Relaxed crystal structures

W4CrFePtCu (I4/mmm), relaxed in r2SCAN:
{"group": "I4/mmm", "cell": {"a": 4.413, "c": 23.449}, "sites": [["W", "4c", 0, 0.5, 0], ["W", "4e", 0, 0, 0.0662], ["W", "8g", 0, 0.5, 0.1302], ["Cr", "4e", 0, 0, 0.4347], ["Fe", "4e", 0, 0, 0.1933], ["Pt", "4e", 0, 0, 0.3057], ["Cu", "4d", 0, 0.5, 0.25]]}

W4CrFePtCu (P21/m), relaxed in r2SCAN:
{"group": "P2_1/m", "cell": {"a": 2.731, "b": 4.401, "c": 39.247, "beta": 91.53}, "sites": [["W", "2e", 0.0175, 0.25, 0.05], ["W", "2e", 0.0854, 0.25, 0.2486], ["W", "2e", 0.2567, 0.25, 0.7833], ["W", "2e", 0.3273, 0.25, 0.9833], ["W", "2e", 0.3952, 0.25, 0.183], ["W", "2e", 0.6358, 0.25, 0.9167], ["W", "2e", 0.7083, 0.25, 0.1164], ["W", "2e", 0.9451, 0.25, 0.8501], ["Cr", "2e", 0.458, 0.25, 0.3668], ["Cr", "2e", 0.5318, 0.25, 0.5952], ["Fe", "2e", 0.5918, 0.25, 0.7195], ["Fe", "2e", 0.7339, 0.25, 0.3078], ["Pt", "2e", 0.0352, 0.25, 0.6585], ["Pt", "2e", 0.9699, 0.25, 0.4263], ["Cu", "2e", 0.011, 0.25, 0.5348], ["Cu", "2e", 0.4917, 0.25, 0.4824]]}

CrFePtCu (P-1), relaxed in r2SCAN:
{"group": "P-1", "cell": {"a": 2.702, "b": 4.627, "c": 17.116, "alpha": 95.4, "beta": 89.21, "gamma": 90.28}, "sites": [["Fe", "2i", 0.5282, 0.1836, 0.0585], ["Fe", "2i", -0.0035, 0.6798, 0.0563], ["Cr", "2i", 0.5432, 0.5395, 0.1849], ["Pt", "2i", 0.0362, 0.0391, 0.1809], ["Cr", "2i", 0.5172, 0.9379, 0.3139], ["Pt", "2i", 1.0182, 0.4407, 0.3177], ["Cu", "2i", 0.5057, 0.3096, 0.4425], ["Cu", "2i", 0.0044, 0.8167, 0.442]]}

W4CrFePtCu (P4/nmm), relaxed in r2SCAN:
{"group": "P4/nmm", "origin": 2, "cell": {"a": 3.147, "c": 47.257}, "sites": [["W", "2c", 0.25, 0.25, 0.0168], ["W", "2c", 0.75, 0.75, 0.0506], ["W", "2c", 0.25, 0.25, 0.0842], ["W", "2c", 0.75, 0.75, 0.1181], ["W", "2c", 0.25, 0.25, 0.1516], ["W", "2c", 0.75, 0.75, 0.1855], ["W", "2c", 0.25, 0.25, 0.2189], ["W", "2c", 0.75, 0.75, 0.2525], ["Fe", "2c", 0.25, 0.25, 0.2819], ["Fe", "2c", 0.75, 0.75, 0.3108], ["Cr", "2c", 0.25, 0.25, 0.3371], ["Pt", "2c", 0.75, 0.75, 0.3695], ["Cr", "2c", 0.25, 0.25, 0.4016], ["Pt", "2c", 0.75, 0.75, 0.4306], ["Cu", "2c", 0.25, 0.25, 0.4611], ["Cu", "2c", 0.75, 0.75, 0.4864]]}

W4CrFePtCu (Pbcm), relaxed in r2SCAN:
{"group": "Pbcm", "cell": {"a": 46.983, "b": 4.48, "c": 4.438}, "sites": [["W", "4d", 0.0168, 0, 0.25], ["W", "4d", 0.0508, 0.5, 0.25], ["W", "4d", 0.0845, 0, 0.25], ["W", "4d", 0.1185, 0.5, 0.25], ["W", "4d", 0.1521, 0, 0.25], ["W", "4d", 0.1862, 0.5001, 0.25], ["W", "4d", 0.2197, 0, 0.25], ["W", "4d", 0.2534, 0.5009, 0.25], ["Fe", "4d", 0.2831, 0.0047, 0.25], ["Fe", "4d", 0.3119, 0.519, 0.25], ["Cr", "4d", 0.3386, 0.0337, 0.25], ["Pt", "4d", 0.3703, 0.5469, 0.25], ["Cr", "4d", 0.4018, 0.0504, 0.25], ["Pt", "4d", 0.4315, 0.5561, 0.25], ["Cu", "4d", 0.4611, 0.0692, 0.25], ["Cu", "4d", 0.4868, 0.573, 0.25]]}

W4CrFePtCu (P21/m), relaxed in r2SCAN:
{"group": "P2_1/m", "cell": {"a": 2.746, "b": 4.427, "c": 96.808, "beta": 90.56}, "sites": [["W", "2e", 0.169, 0.25, 0.0067], ["W", "2e", 0.5068, 0.75, 0.0201], ["W", "2e", 0.8444, 0.25, 0.0336], ["W", "2e", 0.1819, 0.75, 0.047], ["W", "2e", 0.52, 0.25, 0.0605], ["W", "2e", 0.8579, 0.75, 0.0739], ["W", "2e", 0.196, 0.25, 0.0873], ["W", "2e", 0.5334, 0.75, 0.1007], ["W", "2e", 0.8713, 0.25, 0.1142], ["W", "2e", 0.2092, 0.75, 0.1276], ["W", "2e", 0.5478, 0.25, 0.141], ["W", "2e", 0.8854, 0.75, 0.1545], ["W", "2e", 0.2236, 0.25, 0.1679], ["W", "2e", 0.5608, 0.75, 0.1813], ["W", "2e", 0.8999, 0.25, 0.1948], ["W", "2e", 0.2364, 0.75, 0.2082], ["W", "2e", 0.5756, 0.25, 0.2217], ["W", "2e", 0.9093, 0.75, 0.235], ["W", "2e", 0.2517, 0.25, 0.2485], ["W", "2e", 0.5807, 0.75, 0.2616], ["Fe", "2e", 0.9123, 0.25, 0.2737], ["Fe", "2e", 0.185, 0.75, 0.2859], ["Fe", "2e", 0.5256, 0.25, 0.2961], ["Fe", "2e", 0.7548, 0.75, 0.3081], ["Fe", "2e", 0.1302, 0.25, 0.3175], ["Cr", "2e", 0.2048, 0.75, 0.3328], ["Pt", "2e", 0.6887, 0.25, 0.3406], ["Pt", "2e", 0.7021, 0.75, 0.3581], ["Cr", "2e", 0.202, 0.25, 0.3648], ["Cr", "2e", 0.2099, 0.75, 0.3825], ["Pt", "2e", 0.7115, 0.25, 0.3891], ["Pt", "2e", 0.7178, 0.75, 0.4067], ["Cr", "2e", 0.22, 0.25, 0.4136], ["Cr", "2e", 0.2261, 0.75, 0.4312], ["Pt", "2e", 0.7284, 0.25, 0.4379], ["Cu", "2e", 0.7343, 0.75, 0.4549], ["Cu", "2e", 0.2363, 0.25, 0.4607], ["Cu", "2e", 0.2417, 0.75, 0.4763], ["Cu", "2e", 0.7436, 0.25, 0.4815], ["Cu", "2e", 0.7491, 0.75, 0.4974]]}

W4CrFePtCu (P-1), relaxed in r2SCAN:
{"group": "P-1", "cell": {"a": 2.734, "b": 4.513, "c": 94.374, "alpha": 91.11, "beta": 90.21, "gamma": 89.91}, "sites": [["W", "2i", 0.1679, 0.2528, 0.0068], ["W", "2i", 0.5036, 0.7583, 0.0205], ["W", "2i", 0.8391, 0.2639, 0.0342], ["W", "2i", 0.1748, 0.7695, 0.0479], ["W", "2i", 0.5107, 0.275, 0.0616], ["W", "2i", 0.8467, 0.7806, 0.0753], ["W", "2i", 0.1826, 0.2862, 0.089], ["W", "2i", 0.5185, 0.7919, 0.1027], ["W", "2i", 0.854, 0.2975, 0.1164], ["W", "2i", 0.1901, 0.8032, 0.1301], ["W", "2i", 0.5261, 0.3088, 0.1438], ["W", "2i", 0.8622, 0.8144, 0.1575], ["W", "2i", 0.1979, 0.3199, 0.1712], ["W", "2i", 0.5336, 0.8254, 0.1849], ["W", "2i", 0.8685, 0.3309, 0.1986], ["W", "2i", 0.2049, 0.8364, 0.2123], ["W", "2i", 0.5409, 0.3418, 0.2259], ["W", "2i", 0.8719, 0.8478, 0.2398], ["W", "2i", 0.214, 0.3535, 0.253], ["W", "2i", 0.512, 0.8593, 0.2678], ["Fe", "2i", 0.8999, 0.3692, 0.2772], ["Fe", "2i", 0.4429, 0.4581, 0.2977], ["Fe", "2i", 0.0194, -0.073, 0.2929], ["Fe", "2i", 0.5206, 0.0258, 0.3149], ["Fe", "2i", -0.0199, 0.5481, 0.3185], ["Cr", "2i", 0.9766, 0.8715, 0.3399], ["Pt", "2i", 0.4787, 0.3624, 0.3396], ["Cr", "2i", 0.9823, 0.5291, 0.3636], ["Pt", "2i", 0.4819, 0.0298, 0.3639], ["Cr", "2i", 0.9883, 0.1903, 0.3876], ["Pt", "2i", 0.4877, 0.6909, 0.3876], ["Cr", "2i", 0.9909, 0.8542, 0.4116], ["Pt", "2i", 0.4912, 0.3522, 0.4112], ["Cr", "2i", 0.9933, 0.5124, 0.4348], ["Pt", "2i", 0.4935, 0.0097, 0.4356], ["Cu", "2i", 0.9959, 0.182, 0.4582], ["Cu", "2i", 0.4957, 0.6771, 0.4581], ["Cu", "2i", 0.9978, 0.839, 0.4791], ["Cu", "2i", 0.4979, 0.3401, 0.479], ["Cu", "1g", 0, 0.5, 0.5], ["Cu", "1f", 0.5, 0, 0.5]]}

W4CrFePtCu (Pma2), relaxed in r2SCAN:
{"group": "Pma2", "cell": {"a": 4.434, "b": 4.481, "c": 58.831}, "sites": [["W", "2c", 0.25, 0.2493, 0], ["W", "2c", 0.25, 0.75, 0.0267], ["W", "2c", 0.25, 0.25, 0.0536], ["W", "2c", 0.25, 0.75, 0.0807], ["W", "2c", 0.25, 0.25, 0.1076], ["W", "2c", 0.25, 0.75, 0.1347], ["W", "2c", 0.25, 0.25, 0.1617], ["W", "2c", 0.25, 0.75, 0.1888], ["W", "2c", 0.25, 0.25, 0.2157], ["W", "2c", 0.25, 0.75, 0.2428], ["W", "2c", 0.25, 0.25, 0.2698], ["W", "2c", 0.25, 0.75, 0.2969], ["W", "2c", 0.25, 0.25, 0.3238], ["W", "2c", 0.25, 0.75, 0.3509], ["W", "2c", 0.25, 0.25, 0.3778], ["W", "2c", 0.25, 0.75, 0.405], ["W", "2c", 0.25, 0.25, 0.4319], ["W", "2c", 0.25, 0.7501, 0.4591], ["W", "2c", 0.25, 0.25, 0.4859], ["W", "2c", 0.25, 0.7509, 0.5128], ["Fe", "2c", 0.25, 0.2548, 0.5365], ["Fe", "2c", 0.25, 0.7695, 0.5595], ["Cr", "2c", 0.25, 0.2846, 0.5808], ["Pt", "2c", 0.25, 0.7975, 0.6062], ["Cr", "2c", 0.25, 0.3006, 0.6313], ["Pt", "2c", 0.25, 0.8066, 0.6551], ["Cu", "2c", 0.25, 0.3202, 0.6787], ["Cu", "2c", 0.25, 0.8264, 0.6995], ["Cu", "2c", 0.25, 0.329, 0.7203], ["Cu", "2c", 0.25, 0.8269, 0.7411], ["Cu", "2c", 0.25, 0.3219, 0.7619], ["Pt", "2c", 0.25, 0.808, 0.7853], ["Cr", "2c", 0.25, 0.3009, 0.8092], ["Pt", "2c", 0.25, 0.8012, 0.8348], ["Cr", "2c", 0.25, 0.2995, 0.8599], ["Pt", "2c", 0.25, 0.7997, 0.8851], ["Cr", "2c", 0.25, 0.2884, 0.9098], ["Fe", "2c", 0.25, 0.7717, 0.9314], ["Fe", "2c", 0.25, 0.2575, 0.9538], ["Fe", "2c", 0.25, 0.7504, 0.9759]]}

W11Pt (Pmma), no spin, relaxed in r2SCAN:
{"group": "Pmma", "cell": {"a": 4.494, "b": 18.717, "c": 4.535}, "sites": [["Pt", "2e", 0.25, 0, 0.3181], ["W", "4k", 0.25, 0.0829, 0.7989], ["W", "4k", 0.25, 0.164, 0.2619], ["W", "4k", 0.25, 0.2472, 0.7518], ["W", "4k", 0.25, 0.3318, 0.2496], ["W", "4k", 0.25, 0.4157, 0.75], ["W", "2f", 0.25, 0.5, 0.2503]]}
